Hexagonal Cu2AsTe from first principles

Cu2AsTe was modelled from Pd2AsTe (P-6m2; itself a constructed crystal) by replacing Pd by Cu.

Structure relaxed by r2SCAN in our DFT code. Relaxed separately: the hybrid HSE06 (our DFT code).

Computing times, on virtual CPUs of a shared AMD EPYC server
Method | k-points | One run
r2SCAN (our DFT code) | 11×11×7 | 32 s on 1 CPU
mBEEF (VASP) | 11×11×7 | not given
SCAN (VASP) | 11×11×7 | not given
HSE06 (our DFT code) | 9×9×6 | 39 s on 4 CPUs
HISS (our DFT code) | 9×9×6 | 43 s on 4 CPUs
One run is the wall time to compute the 4-atom cell from scratch, at fixed geometry with those k-points, plus any analysis of its bands, orbitals and charges, which differs between methods.

The plasma energy is the unscreened one, from the bands' slopes on the Fermi surface, which was sampled on a fine grid of its own, and not on the k-mesh. It is not the plasmon's energy, which is shifted by transitions between bands. Among metals that have been measured, Drude fits to optical data mostly come within 10% of such values for simple and noble metals. They are up to about 40% lower for transition metals and their compounds, and lower still for strongly correlated ones. The mean over directions is a root mean square. The resistivity is only the part that phonons cause in a perfect, ordered crystal, by the Boltzmann equation with harmonic phonons and no thermal expansion. In tests, half of 74 compounds measured 1.1 to 2 times r2SCAN's value, or 1.2 to 2.1 times PBEsol's, in part from their defects. A quarter measured more, carbides often several times as much, and a few about a third less than was computed. The mean over directions is the inverse of the mean conductivity, and is near a polycrystal's value. HSE06 tends to make a metal's bands too wide and its moments too large, so a GGA is often nearer to measurement.

Method | Formation energy (eV/atom) | Volume per atom (Å³) | Resistivity from phonons at 300 K (mean over directions), in μΩ cm | Drude plasma energy (mean over directions), in eV
r2SCAN | 0.069 | 18.11 | 19.7 | 7.32
HSE06 | 0.056 | 18.22 | n/a | n/a

It has no band gap in r2SCAN, and the states at the Fermi level are mainly As p, Te p and Cu d. It has none in HSE06 or HISS either.

At 0 K, r2SCAN finds no imaginary vibration in a supercell of 128 atoms. In r2SCAN it is unstable against its elements.

The crystal is hexagonal (P-6m2). Its primitive cell in extended XYZ format, in Å:
4
Lattice="4.0036 0 0 -2.0018 3.4672 0 0 0 5.2191" pbc="T T T"
As 0 2.311 0
Cu 0 0 1.217
Cu 0 0 4.002
Te 2.002 1.156 2.61